Relaxed surfaces of Rh4AuSb12 (Im-3)

Miller indices refer to the conventional cell with roughly a = 9.3 Å. A slab's termination, or an adsorbate's site, needn't be the most stable one. Unless it was free, the lattice is the bulk crystal's, which may come from another functional.

A (100) slab (2 Au, 8 Rh and 24 Sb atoms), relaxed in RPBE with the first 13 atoms held:
34
Lattice="9.4515 0 0 0 9.4515 0 0 0 22.337" pbc="T T F"
Rh 2.363 2.363 9.533
Rh 7.089 2.363 9.533
Rh 2.363 7.089 9.533
Rh 7.089 7.089 9.533
Sb 0 1.454 10.355
Sb 1.541 4.726 10.441
Sb 7.91 4.726 10.441
Sb 0 7.997 10.355
Sb 3.271 1.541 11.896
Sb 6.18 1.541 11.896
Au 4.726 4.726 11.896
Sb 3.271 7.91 11.896
Sb 6.18 7.91 11.896
Au 0 0 7.015
Sb 1.446 3.186 7.164
Sb 8.005 3.186 7.164
Sb 1.446 6.266 7.164
Sb 8.005 6.266 7.164
Sb 2.47 0 8.129
Sb 6.981 0 8.129
Sb 4.726 3.321 9.231
Sb 4.726 6.131 9.231
Sb 0 1.448 13.425
Sb 1.46 4.726 13.444
Sb 7.991 4.726 13.444
Sb 0 8.004 13.425
Rh 2.384 2.319 14.157
Rh 7.068 2.319 14.157
Rh 2.384 7.133 14.157
Rh 7.068 7.133 14.157
Sb 4.726 3.322 14.585
Sb 4.726 6.13 14.585
Sb 3.242 0 15.071
Sb 6.21 0 15.071

A (100) slab (2 Au, 8 Rh and 24 Sb atoms), relaxed in RPBE with the first 17 atoms held:
34
Lattice="9.4515 0 0 0 9.4515 0 0 0 22.337" pbc="T T F"
Au 0 0 5.765
Sb 1.446 3.186 5.914
Sb 8.005 3.186 5.914
Sb 1.446 6.266 5.914
Sb 8.005 6.266 5.914
Sb 2.47 0 6.879
Sb 6.981 0 6.879
Sb 4.726 3.321 7.981
Sb 4.726 6.131 7.981
Rh 2.363 2.363 8.283
Rh 7.089 2.363 8.283
Rh 2.363 7.089 8.283
Rh 7.089 7.089 8.283
Sb 0 1.454 9.105
Sb 0 7.997 9.105
Sb 1.541 4.726 9.191
Sb 7.91 4.726 9.191
Sb 3.256 1.461 10.596
Sb 6.196 1.461 10.596
Au 4.726 4.726 10.615
Sb 3.256 7.99 10.596
Sb 6.196 7.99 10.596
Sb 0 1.447 12.153
Sb 1.462 4.726 12.183
Sb 7.99 4.726 12.183
Sb 0 8.004 12.153
Rh 2.391 2.303 12.858
Rh 7.061 2.303 12.858
Rh 2.391 7.148 12.858
Rh 7.061 7.148 12.858
Sb 4.726 3.32 13.268
Sb 4.726 6.132 13.268
Sb 3.234 0 13.803
Sb 6.218 0 13.803

A (100) slab with OH added as an adsorbate (2 Au, 1 H, 1 O, 8 Rh and 24 Sb atoms), relaxed in RPBE with the first 17 atoms held:
36
Lattice="9.4515 0 0 0 9.4515 0 0 0 22.337" pbc="T T F"
Sb 3.242 0 6.016
Sb 6.21 0 6.016
Sb 4.726 3.322 6.502
Sb 4.726 6.13 6.502
Rh 2.384 2.319 6.93
Rh 7.068 2.319 6.93
Rh 2.384 7.133 6.93
Rh 7.068 7.133 6.93
Sb 1.46 4.726 7.643
Sb 7.991 4.726 7.643
Sb 0 1.448 7.662
Sb 0 8.004 7.662
Sb 3.271 1.541 9.191
Sb 6.18 1.541 9.191
Au 4.726 4.726 9.191
Sb 3.271 7.91 9.191
Sb 6.18 7.91 9.191
Sb 7.961 4.726 10.643
Sb 0 1.46 10.684
Sb 1.461 4.727 10.667
Sb 0 7.992 10.682
Rh 7.102 2.344 11.533
Rh 7.102 7.109 11.531
Rh 2.333 2.343 11.568
Rh 2.332 7.113 11.565
Sb 4.72 3.339 11.829
Sb 4.72 6.117 11.843
Sb 6.257 0 12.446
Sb 3.062 0.007 12.596
Sb 1.336 3.249 13.897
Sb 1.316 6.201 13.888
Sb 7.918 2.749 14.072
Sb 7.91 6.712 14.071
O 2.764 0.119 14.592
Au 7.788 0.005 14.674
H 2.711 8.667 14.959

A (100) slab with OH added as an adsorbate (2 Au, 1 H, 1 O, 8 Rh and 24 Sb atoms), relaxed in RPBE with the first 17 atoms held:
36
Lattice="9.4515 0 0 0 9.4515 0 0 0 22.337" pbc="T T F"
Sb 3.242 0 6.016
Sb 6.21 0 6.016
Sb 4.726 3.322 6.502
Sb 4.726 6.13 6.502
Rh 2.384 2.319 6.93
Rh 7.068 2.319 6.93
Rh 2.384 7.133 6.93
Rh 7.068 7.133 6.93
Sb 1.46 4.726 7.643
Sb 7.991 4.726 7.643
Sb 0 1.448 7.662
Sb 0 8.004 7.662
Sb 3.271 1.541 9.191
Sb 6.18 1.541 9.191
Au 4.726 4.726 9.191
Sb 3.271 7.91 9.191
Sb 6.18 7.91 9.191
Sb 0.002 1.43 10.633
Sb 1.494 4.736 10.642
Sb 7.981 4.704 10.644
Sb 0.007 7.962 10.642
Rh 2.346 7.137 11.526
Rh 7.12 7.096 11.501
Rh 2.345 2.324 11.552
Rh 7.135 2.324 11.576
Sb 4.741 3.348 11.799
Sb 4.725 6.136 11.832
Sb 3.196 9.435 12.617
Sb 6.37 9.405 12.667
Sb 1.062 2.676 13.797
Sb 7.975 7.206 14.041
Sb 7.754 2.859 14.139
Sb 1.495 7.589 14.126
Au 8.991 0.336 14.203
H 2.836 2.727 15.591
O 1.95 3.13 15.557

A (100) slab (2 Au, 8 Rh and 24 Sb atoms), relaxed in RPBE with the first 17 atoms held:
34
Lattice="9.4515 0 0 0 9.4515 0 0 0 22.337" pbc="T T F"
Sb 3.242 0 6.016
Sb 6.21 0 6.016
Sb 4.726 3.322 6.502
Sb 4.726 6.13 6.502
Rh 2.384 2.319 6.93
Rh 7.068 2.319 6.93
Rh 2.384 7.133 6.93
Rh 7.068 7.133 6.93
Sb 1.46 4.726 7.643
Sb 7.991 4.726 7.643
Sb 0 1.448 7.662
Sb 0 8.004 7.662
Sb 3.271 1.541 9.191
Sb 6.18 1.541 9.191
Au 4.726 4.726 9.191
Sb 3.271 7.91 9.191
Sb 6.18 7.91 9.191
Sb 7.981 4.725 10.638
Sb 0.016 1.459 10.686
Sb 1.477 4.727 10.673
Sb 0.016 7.992 10.687
Rh 7.114 2.35 11.536
Rh 7.115 7.101 11.535
Rh 2.354 2.341 11.551
Rh 2.355 7.111 11.551
Sb 4.732 3.335 11.835
Sb 4.733 6.117 11.833
Sb 6.14 0 12.341
Sb 3.17 0.001 12.672
Sb 1.327 3.252 13.862
Sb 1.334 6.212 13.87
Sb 7.921 2.72 14.064
Sb 7.925 6.737 14.064
Au 7.773 0.003 14.6

A (100) slab with O2H added as an adsorbate (2 Au, 1 H, 2 O, 8 Rh and 24 Sb atoms), relaxed in RPBE with the first 17 atoms held:
37
Lattice="9.4515 0 0 0 9.4515 0 0 0 22.337" pbc="T T F"
Sb 3.242 0 6.016
Sb 6.21 0 6.016
Sb 4.726 3.322 6.502
Sb 4.726 6.13 6.502
Rh 2.384 2.319 6.93
Rh 7.068 2.319 6.93
Rh 2.384 7.133 6.93
Rh 7.068 7.133 6.93
Sb 1.46 4.726 7.643
Sb 7.991 4.726 7.643
Sb 0 1.448 7.662
Sb 0 8.004 7.662
Sb 3.271 1.541 9.191
Sb 6.18 1.541 9.191
Au 4.726 4.726 9.191
Sb 3.271 7.91 9.191
Sb 6.18 7.91 9.191
Sb 9.445 1.401 10.674
Sb 1.496 4.641 10.662
Sb 7.944 4.643 10.672
Sb 9.443 7.915 10.671
Rh 2.356 2.238 11.547
Rh 2.337 7.029 11.525
Rh 7.1 7.043 11.531
Rh 7.092 2.232 11.565
Sb 4.722 5.905 11.674
Sb 4.719 3.13 12.291
Sb 3.097 9.334 12.642
Sb 6.263 9.322 12.615
Sb 1.395 6.35 13.937
Sb 8.038 6.592 13.982
Sb 7.916 1.698 14.124
Sb 1.548 1.911 14.115
Au 0.27 8.881 14.139
O 4.335 3.08 14.36
O 5.412 3.661 15.188
H 4.991 4.501 15.459

A (100) slab with O2H added as an adsorbate (2 Au, 1 H, 2 O, 8 Rh and 24 Sb atoms), relaxed in RPBE with the first 17 atoms held:
37
Lattice="9.4515 0 0 0 9.4515 0 0 0 22.337" pbc="T T F"
Sb 3.242 0 6.016
Sb 6.21 0 6.016
Sb 4.726 3.322 6.502
Sb 4.726 6.13 6.502
Rh 2.384 2.319 6.93
Rh 7.068 2.319 6.93
Rh 2.384 7.133 6.93
Rh 7.068 7.133 6.93
Sb 1.46 4.726 7.643
Sb 7.991 4.726 7.643
Sb 0 1.448 7.662
Sb 0 8.004 7.662
Sb 3.271 1.541 9.191
Sb 6.18 1.541 9.191
Au 4.726 4.726 9.191
Sb 3.271 7.91 9.191
Sb 6.18 7.91 9.191
Sb 9.412 1.422 10.646
Sb 1.48 4.725 10.609
Sb 9.447 7.951 10.642
Sb 7.953 4.704 10.689
Rh 2.289 2.328 11.549
Rh 2.342 7.092 11.492
Rh 7.09 2.3 11.569
Rh 7.115 7.113 11.551
Sb 4.725 6.088 11.816
Sb 4.698 3.303 11.866
Sb 6.16 9.408 12.611
Sb 2.994 9.42 12.664
Sb 1.043 3.055 13.768
Au 0.392 0.269 14.035
Sb 1.495 7.138 14.055
Sb 8.013 7.368 14.067
Sb 7.649 1.952 14.216
O 2.575 2.838 15.167
O 2.141 3.409 16.462
H 2.126 2.595 17.002

A (100) slab (2 Au, 8 Rh and 24 Sb atoms), relaxed in RPBE with the first 17 atoms held:
34
Lattice="9.4515 0 0 0 9.4515 0 0 0 22.337" pbc="T T F"
Sb 3.242 0 6.016
Sb 6.21 0 6.016
Sb 4.726 3.322 6.502
Sb 4.726 6.13 6.502
Rh 2.384 2.319 6.93
Rh 7.068 2.319 6.93
Rh 2.384 7.133 6.93
Rh 7.068 7.133 6.93
Sb 1.46 4.726 7.643
Sb 7.991 4.726 7.643
Sb 0 1.448 7.662
Sb 0 8.004 7.662
Sb 3.271 1.541 9.191
Sb 6.18 1.541 9.191
Au 4.726 4.726 9.191
Sb 3.271 7.91 9.191
Sb 6.18 7.91 9.191
Sb 9.445 1.466 10.65
Sb 1.477 4.728 10.661
Sb 7.963 4.728 10.673
Sb 9.45 7.986 10.67
Rh 2.336 2.324 11.512
Rh 7.106 2.315 11.52
Rh 2.34 7.107 11.546
Rh 7.106 7.121 11.555
Sb 4.724 3.316 11.838
Sb 4.726 6.102 11.822
Sb 3.088 0.003 12.648
Sb 6.291 9.445 12.626
Sb 1.393 6.521 13.988
Sb 8.043 6.728 14.029
Sb 7.918 1.9 14.106
Sb 1.516 2.07 14.085
Au 0.238 9.043 14.183

A (100) slab with OH added as an adsorbate (2 Au, 1 H, 1 O, 8 Rh and 24 Sb atoms), relaxed in RPBE with the first 17 atoms held:
36
Lattice="9.4515 0 0 0 9.4515 0 0 0 22.337" pbc="T T F"
Au 0 0 5.765
Sb 1.446 3.186 5.914
Sb 8.005 3.186 5.914
Sb 1.446 6.266 5.914
Sb 8.005 6.266 5.914
Sb 2.47 0 6.879
Sb 6.981 0 6.879
Sb 4.726 3.321 7.981
Sb 4.726 6.131 7.981
Rh 2.363 2.363 8.283
Rh 7.089 2.363 8.283
Rh 2.363 7.089 8.283
Rh 7.089 7.089 8.283
Sb 0 1.454 9.105
Sb 0 7.997 9.105
Sb 1.541 4.726 9.191
Sb 7.91 4.726 9.191
Sb 3.266 1.457 10.596
Sb 6.206 1.477 10.593
Au 4.737 4.727 10.616
Sb 3.268 7.992 10.596
Sb 6.208 7.968 10.593
Sb 9.446 1.443 12.163
Sb 1.462 4.727 12.208
Sb 7.984 4.724 12.158
Sb 9.448 8.009 12.161
Rh 2.393 2.296 12.852
Rh 7.059 2.314 12.869
Rh 7.06 7.135 12.868
Rh 2.394 7.157 12.854
Sb 4.719 3.316 13.289
Sb 4.719 6.141 13.303
Sb 6.198 9.449 13.825
Sb 3.151 0.002 13.854
O 6.666 9.349 15.802
H 6.879 0.788 16.128

A (100) slab with OH added as an adsorbate (2 Au, 1 H, 1 O, 8 Rh and 24 Sb atoms), relaxed in RPBE with the first 17 atoms held:
36
Lattice="9.4515 0 0 0 9.4515 0 0 0 22.337" pbc="T T F"
Au 0 0 5.765
Sb 1.446 3.186 5.914
Sb 8.005 3.186 5.914
Sb 1.446 6.266 5.914
Sb 8.005 6.266 5.914
Sb 2.47 0 6.879
Sb 6.981 0 6.879
Sb 4.726 3.321 7.981
Sb 4.726 6.131 7.981
Rh 2.363 2.363 8.283
Rh 7.089 2.363 8.283
Rh 2.363 7.089 8.283
Rh 7.089 7.089 8.283
Sb 0 1.454 9.105
Sb 0 7.997 9.105
Sb 1.541 4.726 9.191
Sb 7.91 4.726 9.191
Sb 3.257 1.449 10.603
Sb 6.195 1.449 10.603
Au 4.726 4.731 10.649
Sb 3.258 7.993 10.602
Sb 6.194 7.993 10.602
Sb 0 1.465 12.113
Sb 0 7.99 12.118
Sb 1.469 4.73 12.192
Sb 7.982 4.73 12.192
Rh 2.38 2.294 12.864
Rh 7.072 2.294 12.864
Rh 2.382 7.161 12.867
Rh 7.07 7.161 12.867
Sb 4.726 3.314 13.281
Sb 4.726 6.17 13.33
Sb 2.662 0 14
Sb 6.789 0 14
O 4.726 9.422 14.927
H 4.726 0.73 15.537
